Relaxed structures: NbC on InAs(001)

The contact is strained to fit the semiconductor's face, in one or more orientations, and the learned potential PET-MAD chose the terminations. DFT then relaxed each cell, with the semiconductor's middle held.

A periodic cell with two interfaces (As45C46In40Nb54), relaxed in r2SCAN:
185
Lattice="4.319 8.6379 0 -8.6379 4.319 0 0.4349 -1.0382 39.0449" pbc="T T T"
In -2.16 2.159 0.764
In -6.478 6.478 0.764
In -2.16 6.478 0.764
In 2.16 6.478 0.764
In -2.159 10.797 0.764
As -6.478 4.319 2.291
As -2.16 4.319 2.291
As 2.159 4.319 2.291
As -2.159 8.638 2.291
As 2.159 8.638 2.291
In 0 0 3.817
In -4.319 4.319 3.817
In 0 4.319 3.817
In -4.319 8.638 3.817
In 0 8.638 3.817
As -4.319 2.16 5.344
As 0 2.159 5.344
As -4.319 6.478 5.344
As 0 6.478 5.344
As -4.319 10.797 5.344
In -2.164 2.109 6.827
In -6.472 6.47 6.858
In 2.158 6.54 6.931
In -2.141 6.574 6.86
In -2.182 10.807 6.896
As -2.136 4.324 8.261
As -6.63 4.333 8.443
As 2.294 4.306 8.391
As -2.235 8.672 8.484
As 2.211 8.72 8.518
In 0.055 3.717 9.618
In -4.332 4.305 9.695
In -0.044 9.022 9.918
In -0.014 0.792 10.137
In -4.314 7.942 10.073
As 0.434 6.704 11.265
As -4.93 2.429 11.745
As -3.588 5.38 12.028
As -4.953 9.792 12.065
As -0.663 3.918 12.184
C -2.084 1.02 13.136
C -7.826 3.958 13.136
Nb -2.796 3.006 13.236
C -6.416 6.785 13.158
C 0.787 6.87 13.173
C -2.092 8.304 13.151
Nb 0.118 1.659 13.313
Nb 1.56 4.556 13.262
Nb -5.823 4.727 13.289
Nb -1.395 6.317 13.255
Nb -4.243 7.56 13.257
Nb 2.975 7.701 13.299
Nb 0.079 8.942 13.286
Nb -2.738 10.414 13.274
C -2.807 3.21 15.345
Nb -2.11 1.109 15.435
C 0.089 1.762 15.39
Nb -7.812 3.86 15.442
C 1.522 4.639 15.352
C -5.685 4.672 15.376
Nb -3.494 5.315 15.434
C -1.361 6.12 15.374
Nb 0.805 6.733 15.392
Nb -6.383 6.86 15.43
C -4.236 7.522 15.372
C 2.95 7.548 15.375
Nb -2.125 8.306 15.419
C 0.077 8.964 15.401
C -2.792 10.412 15.383
Nb -4.952 2.509 15.476
Nb -0.679 3.956 15.464
Nb -4.952 9.701 15.492
C -2.085 1.057 17.628
Nb 0.094 1.75 17.58
C -4.965 2.495 17.617
Nb -2.808 3.186 17.57
C -7.837 3.927 17.642
C -0.646 3.94 17.579
Nb 1.525 4.631 17.575
Nb -5.699 4.688 17.579
C -3.511 5.372 17.584
Nb -1.364 6.146 17.594
C -6.401 6.813 17.629
C 0.802 6.806 17.61
Nb -4.234 7.51 17.576
Nb 2.943 7.575 17.588
C -2.083 8.261 17.646
Nb 0.086 8.959 17.593
C -4.955 9.7 17.599
Nb -2.781 10.392 17.613
C 0.089 1.77 19.826
C -2.804 3.216 19.799
Nb -0.666 3.902 19.828
C 1.508 4.656 19.797
C -1.36 6.094 19.841
C -4.234 7.525 19.818
C 2.952 7.534 19.81
Nb -4.964 9.669 19.845
Nb -2.095 1.077 19.868
Nb -4.902 2.48 19.879
Nb -7.864 3.917 19.879
C -5.682 4.65 19.862
Nb -3.519 5.373 19.867
Nb -6.362 6.84 19.859
Nb 0.819 6.828 19.873
Nb -2.135 8.259 19.898
C 0.071 8.966 19.863
C -2.792 10.421 19.868
Nb 0.124 1.767 21.999
Nb -2.803 3.235 22.017
C -0.649 3.915 22.035
Nb -5.724 4.618 21.984
Nb 1.459 4.679 21.992
Nb -1.318 6.095 21.959
Nb 2.977 7.515 22.022
Nb -4.221 7.552 22.03
Nb 0.035 8.931 22.004
Nb -2.769 10.451 22.006
C -2.088 1.051 22.061
C -4.935 2.487 22.107
C -7.857 3.933 22.103
C -3.524 5.375 22.061
C -6.38 6.829 22.059
C 0.815 6.824 22.108
C -2.098 8.249 22.13
C -4.967 9.687 22.05
Nb -0.659 3.848 24.147
Nb -3.472 5.36 24.136
Nb -6.348 6.971 24.135
Nb -2.051 1.088 24.155
C 0.04 1.747 24.247
Nb -4.76 2.507 24.209
Nb -8.034 3.946 24.204
Nb 0.954 6.756 24.223
Nb -2.251 8.193 24.231
Nb -5.053 9.673 24.194
C -2.761 3.21 24.269
C 1.545 4.669 24.25
C -4.258 7.548 24.289
C 2.927 7.539 24.316
As -5.688 4.681 25.279
As -1.323 6.063 25.456
As -2.831 10.394 25.479
As 0.249 9.053 25.777
As 0.138 2.106 26.181
In 2.885 5.408 27.165
In -1.999 1.062 27.541
In -5.254 5.443 27.845
In -2.434 5.485 27.826
In -1.593 9.745 27.762
As 2.604 7.484 28.965
As -6.033 7.698 29.002
As -1.78 3.237 29.097
As -5.992 3.298 29.211
As -1.738 7.605 29.258
In 0.445 3.267 30.554
In 0.517 7.55 30.63
In -3.936 11.961 30.598
In -3.967 7.696 30.689
In -3.846 3.25 30.752
As 0.435 1.143 32.148
As 0.44 5.398 32.154
As -3.887 5.482 32.177
As 0.45 9.699 32.194
As -3.896 9.839 32.193
In -1.725 1.121 33.701
In -6.044 5.44 33.701
In -1.725 5.44 33.701
In 2.594 5.44 33.701
In -1.725 9.759 33.701
As -6.044 3.281 35.227
As -1.725 3.281 35.227
As -6.044 7.6 35.227
As -1.725 7.6 35.227
As 2.594 7.6 35.227
In -3.884 3.281 36.754
In 0.435 3.281 36.754
In -3.884 7.6 36.754
In 0.435 7.6 36.754
In -3.884 11.919 36.754
As 0.435 1.121 38.281
As -3.884 5.44 38.281
As 0.435 5.44 38.281
As -3.884 9.759 38.281
As 0.435 9.759 38.281

A periodic cell with two interfaces (As27C27In25Nb33), relaxed in r2SCAN:
112
Lattice="4.319 4.319 0 -8.6379 4.319 0 5.0509 -0.5714 38.3799" pbc="T T T"
In -2.159 2.159 0.763
In 2.16 2.159 0.763
In -2.159 6.478 0.763
As -6.478 4.319 2.291
As -2.16 4.319 2.291
As 2.159 4.319 2.291
In -4.319 4.319 3.817
In 0 4.319 3.817
In 4.319 4.319 3.817
As 0 2.159 5.344
As -4.319 6.478 5.344
As 0 6.478 5.344
In -2.181 2.158 6.893
In 2.199 2.204 6.853
In -2.178 6.464 6.875
As -6.473 4.342 8.327
As 2.103 4.313 8.446
As -2.146 4.315 8.492
In -0.002 0.661 9.787
In -4.359 3.965 9.941
In -0.032 3.693 10.038
As 2.76 1.446 11.659
As -3.647 7.454 11.654
As 0.701 5.715 11.87
Nb -0.002 2.17 12.634
C -1.446 3.624 12.589
Nb 2.482 3.987 12.7
Nb -2.917 5.066 12.742
Nb -0.986 7.535 12.701
C 1.248 3.049 14.131
C 3.432 5.212 14.12
Nb -2.514 2.494 14.25
C -4.131 4.139 14.19
C -1.974 6.277 14.178
Nb 2.867 1.431 14.327
Nb 5.022 3.567 14.305
Nb -0.372 4.674 14.284
C 1.785 0.354 15.797
Nb 0.181 1.96 15.777
C 3.963 2.5 15.814
C -1.431 3.58 15.783
Nb 2.339 4.134 15.769
Nb -3.083 5.201 15.804
C 0.726 5.756 15.809
Nb -0.9 7.352 15.761
Nb 2.888 1.419 17.423
Nb -2.518 2.523 17.377
C 1.262 3.049 17.37
Nb 5.063 3.564 17.404
C -4.142 4.128 17.415
Nb -0.356 4.696 17.409
C 3.424 5.204 17.37
C -1.976 6.29 17.413
C 1.801 0.348 19.015
Nb 0.158 1.996 19.002
C 3.972 2.496 19.023
C -1.432 3.59 19.011
Nb 2.327 4.15 18.971
C 0.73 5.737 19.019
Nb -0.863 7.357 19.025
Nb -3.034 5.2 19.06
C 1.26 3.049 20.548
Nb 2.895 1.409 20.631
Nb -2.527 2.506 20.609
Nb 5.046 3.573 20.61
Nb -0.367 4.665 20.639
C 3.436 5.21 20.56
C -4.137 4.132 20.67
C -1.963 6.285 20.663
Nb 2.355 4.112 22.088
C 1.8 0.358 22.237
Nb 0.194 1.997 22.176
C 3.934 2.487 22.226
C -1.428 3.598 22.224
Nb -3.044 5.219 22.216
C 0.735 5.741 22.205
Nb -0.907 7.351 22.19
Nb 4.937 3.706 23.658
Nb -0.2 4.585 23.729
C 3.409 5.201 23.711
Nb 1.954 6.668 23.65
Nb 2.706 1.582 23.752
C 1.297 3.085 23.841
As -2.047 6.278 24.616
In -3.997 4.219 25.047
Nb 2.512 4.157 25.305
As 0.844 5.921 25.988
In -0.63 2.752 26.085
As 5.12 4.793 26.064
In 3.136 1.551 26.91
In -1.554 6.028 27.349
As 2.836 3.864 28.192
As -1.483 3.661 28.465
As 7.244 3.907 28.691
In 0.767 3.717 29.86
In 4.903 3.809 29.909
In -3.56 3.698 30.151
As 0.71 1.611 31.491
As 5.053 1.648 31.497
As 0.748 5.806 31.529
In 2.891 1.588 33.035
In -1.428 5.907 33.035
In 2.891 5.907 33.035
As -1.428 3.748 34.562
As 2.891 3.748 34.562
As 7.21 3.748 34.562
In -3.587 3.748 36.089
In 0.732 3.748 36.089
In 5.051 3.748 36.089
As 0.732 1.588 37.616
As 5.051 1.588 37.616
As 0.732 5.907 37.616
